Relaxed surfaces of SrPt2Al3 (C2/m)

Miller indices refer to the conventional cell with roughly a = 16.7 Å, b = 4.3 Å, c = 10.3 Å, beta = 107.0°. A slab's termination, or an adsorbate's site, needn't be the most stable one. Unless it was free, the lattice is the bulk crystal's, which may come from another functional.

A (11-3) slab (27 Al, 18 Pt and 9 Sr atoms), relaxed in r2SCAN with the first 18 atoms held:
54
Lattice="8.5705 0 0 2.4795 15.134 0 0 0 22.2328" pbc="T T F"
Pt 9.619 13.69 10.349
Al 1.348 5.079 10.5
Pt 9.228 7.631 10.593
Pt 4.877 9.064 10.565
Al 5.232 0.19 11.048
Sr 2.013 10.571 11.036
Al 5.089 11.6 11.034
Al 5.504 3.101 11.097
Sr 6.477 6.271 11.116
Al 7.45 9.441 11.136
Al 3.432 13.838 11.116
Al 7.865 0.942 11.199
Sr 2.37 1.971 11.196
Al 7.722 12.351 11.184
Pt 3.726 4.91 11.639
Pt 8.077 3.478 11.668
Al 3.036 7.462 11.732
Pt 5.815 13.985 11.884
Pt 2.15 10.736 7.88
Al 2.339 2.155 8.136
Pt 1.686 4.626 8.178
Pt 5.915 5.98 8.246
Sr 3.088 7.457 8.206
Sr 7.543 3.261 8.258
Al 8.416 6.505 8.335
Al 6.655 0.176 8.521
Al 8.83 9.274 8.546
Al 4.462 10.669 8.538
Al 8.784 12.101 8.53
Al 2.746 13.07 8.496
Sr 5.901 14.011 8.492
Al 6.304 8.378 8.594
Pt 0.579 0.43 9.005
Pt 4.775 1.772 9.035
Al 4.088 4.3 9.037
Pt 6.844 10.846 9.182
Pt 6.111 1.695 13.051
Al 8.866 8.241 13.196
Pt 8.179 10.77 13.198
Pt 3.805 12.111 13.228
Al 6.65 4.163 13.638
Al 4.17 0.44 13.703
Al 8.492 1.872 13.695
Al 4.124 3.267 13.687
Al 6.299 12.366 13.712
Sr 9.533 13.665 13.74
Al 4.117 14.606 13.737
Al 4.538 6.036 13.898
Sr 1.296 5.084 14.027
Pt 7.039 6.561 13.987
Sr 5.411 9.281 13.975
Pt 2.698 7.915 14.055
Al 2.045 10.387 14.097
Pt 2.234 1.806 14.353

A (11-3) slab (27 Al, 18 Pt and 9 Sr atoms), relaxed in r2SCAN with the first 32 atoms held:
54
Lattice="8.5705 0 0 2.4795 15.134 0 0 0 22.2328" pbc="T T F"
Pt 2.15 10.736 6.63
Al 2.339 2.155 6.886
Pt 1.686 4.626 6.928
Sr 7.543 3.261 7.008
Pt 5.915 5.98 6.996
Sr 3.088 7.457 6.956
Al 8.416 6.505 7.085
Al 2.746 13.07 7.246
Sr 5.901 14.011 7.242
Al 6.655 0.176 7.271
Al 6.304 8.378 7.344
Al 8.83 9.274 7.296
Al 4.462 10.669 7.288
Al 8.784 12.101 7.28
Pt 0.579 0.43 7.755
Pt 4.775 1.772 7.785
Al 4.088 4.3 7.787
Pt 6.844 10.846 7.932
Pt 9.619 13.69 9.099
Al 1.348 5.079 9.25
Pt 9.228 7.631 9.343
Pt 4.877 9.064 9.315
Al 5.232 0.19 9.798
Al 5.504 3.101 9.847
Sr 2.013 10.571 9.786
Al 5.089 11.6 9.784
Al 7.865 0.942 9.949
Sr 2.37 1.971 9.946
Sr 6.477 6.271 9.866
Al 7.45 9.441 9.886
Al 7.722 12.351 9.934
Al 3.432 13.838 9.866
Al 3.106 7.405 10.307
Pt 8.095 3.491 10.355
Pt 3.687 4.859 10.363
Pt 5.835 13.949 10.635
Pt 6.121 1.688 11.792
Al 8.853 8.228 11.938
Pt 8.185 10.756 11.952
Pt 3.812 12.092 11.983
Al 4.18 0.426 12.445
Al 8.506 1.883 12.427
Al 4.131 3.25 12.439
Al 6.676 4.141 12.365
Al 6.305 12.341 12.474
Sr 9.544 13.648 12.489
Al 4.128 14.589 12.481
Al 4.54 6.003 12.608
Pt 2.714 7.878 12.646
Pt 7.038 6.541 12.728
Sr 5.411 9.257 12.724
Sr 1.301 5.08 12.78
Al 2.054 10.348 12.828
Pt 2.242 1.784 13.106

A (11-3) slab with Cl added as an adsorbate (27 Al, 1 Cl, 18 Pt and 9 Sr atoms), relaxed in r2SCAN with the first 32 atoms held:
55
Lattice="8.5705 0 0 2.4795 15.134 0 0 0 22.2328" pbc="T T F"
Pt 2.15 10.736 6.63
Al 2.339 2.155 6.886
Pt 1.686 4.626 6.928
Sr 7.543 3.261 7.008
Pt 5.915 5.98 6.996
Sr 3.088 7.457 6.956
Al 8.416 6.505 7.085
Al 2.746 13.07 7.246
Sr 5.901 14.011 7.242
Al 6.655 0.176 7.271
Al 6.304 8.378 7.344
Al 8.83 9.274 7.296
Al 4.462 10.669 7.288
Al 8.784 12.101 7.28
Pt 0.579 0.43 7.755
Pt 4.775 1.772 7.785
Al 4.088 4.3 7.787
Pt 6.844 10.846 7.932
Pt 9.619 13.69 9.099
Al 1.348 5.079 9.25
Pt 9.228 7.631 9.343
Pt 4.877 9.064 9.315
Al 5.232 0.19 9.798
Al 5.504 3.101 9.847
Sr 2.013 10.571 9.786
Al 5.089 11.6 9.784
Al 7.865 0.942 9.949
Sr 2.37 1.971 9.946
Sr 6.477 6.271 9.866
Al 7.45 9.441 9.886
Al 7.722 12.351 9.934
Al 3.432 13.838 9.866
Al 3.121 7.399 10.301
Pt 8.098 3.49 10.358
Pt 3.685 4.863 10.363
Pt 5.854 13.947 10.699
Pt 6.103 1.699 11.777
Pt 8.172 10.736 11.937
Al 8.833 8.232 11.956
Pt 3.827 12.11 11.997
Al 8.47 1.859 12.433
Al 4.147 3.261 12.428
Al 6.686 4.141 12.373
Al 4.055 14.661 12.385
Al 4.184 0.419 12.526
Al 6.316 12.35 12.53
Sr 9.531 13.661 12.517
Al 4.532 6.019 12.596
Pt 2.693 7.886 12.627
Pt 7.025 6.541 12.736
Sr 5.391 9.271 12.714
Sr 1.295 5.088 12.788
Al 2.037 10.374 12.821
Pt 2.233 1.84 13.055
Cl 7.21 14.049 14.298

A (11-3) slab with Cl added as an adsorbate (27 Al, 1 Cl, 18 Pt and 9 Sr atoms), relaxed in r2SCAN with the first 32 atoms held:
55
Lattice="8.5705 0 0 2.4795 15.134 0 0 0 22.2328" pbc="T T F"
Pt 2.15 10.736 6.63
Al 2.339 2.155 6.886
Pt 1.686 4.626 6.928
Sr 7.543 3.261 7.008
Pt 5.915 5.98 6.996
Sr 3.088 7.457 6.956
Al 8.416 6.505 7.085
Al 2.746 13.07 7.246
Sr 5.901 14.011 7.242
Al 6.655 0.176 7.271
Al 6.304 8.378 7.344
Al 8.83 9.274 7.296
Al 4.462 10.669 7.288
Al 8.784 12.101 7.28
Pt 0.579 0.43 7.755
Pt 4.775 1.772 7.785
Al 4.088 4.3 7.787
Pt 6.844 10.846 7.932
Pt 9.619 13.69 9.099
Al 1.348 5.079 9.25
Pt 9.228 7.631 9.343
Pt 4.877 9.064 9.315
Al 5.232 0.19 9.798
Al 5.504 3.101 9.847
Sr 2.013 10.571 9.786
Al 5.089 11.6 9.784
Al 7.865 0.942 9.949
Sr 2.37 1.971 9.946
Sr 6.477 6.271 9.866
Al 7.45 9.441 9.886
Al 7.722 12.351 9.934
Al 3.432 13.838 9.866
Pt 8.102 3.477 10.323
Al 3.111 7.373 10.274
Pt 3.696 4.838 10.519
Pt 5.827 13.954 10.61
Pt 6.105 1.69 11.81
Al 8.823 8.234 11.95
Pt 8.186 10.77 11.95
Pt 3.819 12.066 11.977
Al 6.718 4.143 12.295
Al 8.483 1.86 12.432
Al 4.104 3.154 12.441
Al 4.193 0.368 12.466
Al 6.319 12.373 12.472
Sr 9.552 13.651 12.498
Al 4.136 14.513 12.512
Pt 2.704 7.928 12.577
Al 4.547 6.091 12.655
Pt 7.031 6.527 12.722
Sr 5.425 9.297 12.733
Sr 1.316 5.077 12.839
Al 2.039 10.373 12.828
Pt 2.206 1.689 13.076
Cl 3.819 4.623 14.461

A (11-3) slab with OH added as an adsorbate (27 Al, 1 H, 1 O, 18 Pt and 9 Sr atoms), relaxed in r2SCAN with the first 32 atoms held:
56
Lattice="8.5705 0 0 2.4795 15.134 0 0 0 22.2328" pbc="T T F"
Pt 2.15 10.736 6.63
Al 2.339 2.155 6.886
Pt 1.686 4.626 6.928
Sr 7.543 3.261 7.008
Pt 5.915 5.98 6.996
Sr 3.088 7.457 6.956
Al 8.416 6.505 7.085
Al 2.746 13.07 7.246
Sr 5.901 14.011 7.242
Al 6.655 0.176 7.271
Al 6.304 8.378 7.344
Al 8.83 9.274 7.296
Al 4.462 10.669 7.288
Al 8.784 12.101 7.28
Pt 0.579 0.43 7.755
Pt 4.775 1.772 7.785
Al 4.088 4.3 7.787
Pt 6.844 10.846 7.932
Pt 9.619 13.69 9.099
Al 1.348 5.079 9.25
Pt 9.228 7.631 9.343
Pt 4.877 9.064 9.315
Al 5.232 0.19 9.798
Al 5.504 3.101 9.847
Sr 2.013 10.571 9.786
Al 5.089 11.6 9.784
Al 7.865 0.942 9.949
Sr 2.37 1.971 9.946
Sr 6.477 6.271 9.866
Al 7.45 9.441 9.886
Al 7.722 12.351 9.934
Al 3.432 13.838 9.866
Al 3.12 7.4 10.302
Pt 8.097 3.489 10.358
Pt 3.687 4.861 10.372
Pt 5.836 13.949 10.625
Pt 6.107 1.69 11.787
Pt 8.174 10.761 11.942
Al 8.83 8.245 11.961
Pt 3.854 12.129 12.014
Al 8.489 1.868 12.433
Al 4.149 3.244 12.439
Al 6.686 4.145 12.37
Al 4.057 14.661 12.372
Al 4.197 0.361 12.508
Sr 9.538 13.67 12.485
Al 4.533 6.035 12.595
Pt 2.694 7.904 12.627
Al 6.364 12.458 12.554
Pt 7.022 6.546 12.74
Sr 5.399 9.317 12.697
Sr 1.301 5.093 12.762
Al 2.037 10.394 12.826
Pt 2.258 1.801 13.08
O 7.134 13.959 13.597
H 6.98 13.998 14.548

A (11-3) slab with OH added as an adsorbate (27 Al, 1 H, 1 O, 18 Pt and 9 Sr atoms), relaxed in r2SCAN with the first 32 atoms held:
56
Lattice="8.5705 0 0 2.4795 15.134 0 0 0 22.2328" pbc="T T F"
Pt 2.15 10.736 6.63
Al 2.339 2.155 6.886
Pt 1.686 4.626 6.928
Sr 7.543 3.261 7.008
Pt 5.915 5.98 6.996
Sr 3.088 7.457 6.956
Al 8.416 6.505 7.085
Al 2.746 13.07 7.246
Sr 5.901 14.011 7.242
Al 6.655 0.176 7.271
Al 6.304 8.378 7.344
Al 8.83 9.274 7.296
Al 4.462 10.669 7.288
Al 8.784 12.101 7.28
Pt 0.579 0.43 7.755
Pt 4.775 1.772 7.785
Al 4.088 4.3 7.787
Pt 6.844 10.846 7.932
Pt 9.619 13.69 9.099
Al 1.348 5.079 9.25
Pt 9.228 7.631 9.343
Pt 4.877 9.064 9.315
Al 5.232 0.19 9.798
Al 5.504 3.101 9.847
Sr 2.013 10.571 9.786
Al 5.089 11.6 9.784
Al 7.865 0.942 9.949
Sr 2.37 1.971 9.946
Sr 6.477 6.271 9.866
Al 7.45 9.441 9.886
Al 7.722 12.351 9.934
Al 3.432 13.838 9.866
Pt 8.118 3.467 10.299
Al 3.11 7.378 10.283
Pt 3.698 4.855 10.44
Pt 5.83 13.955 10.627
Pt 6.098 1.711 11.821
Al 8.816 8.217 11.959
Pt 8.186 10.762 11.951
Pt 3.817 12.065 11.977
Al 6.785 4.13 12.284
Al 8.482 1.848 12.437
Al 4.082 3.192 12.42
Al 4.191 0.384 12.474
Al 6.317 12.357 12.476
Sr 9.548 13.652 12.483
Al 4.135 14.51 12.525
Al 4.534 6.069 12.634
Pt 2.693 7.923 12.593
Pt 7.017 6.502 12.738
Sr 5.416 9.28 12.71
Sr 1.356 5.066 12.802
Al 2.038 10.374 12.833
Pt 2.206 1.698 13.075
O 3.87 4.618 13.722
H 4.224 4.497 14.611
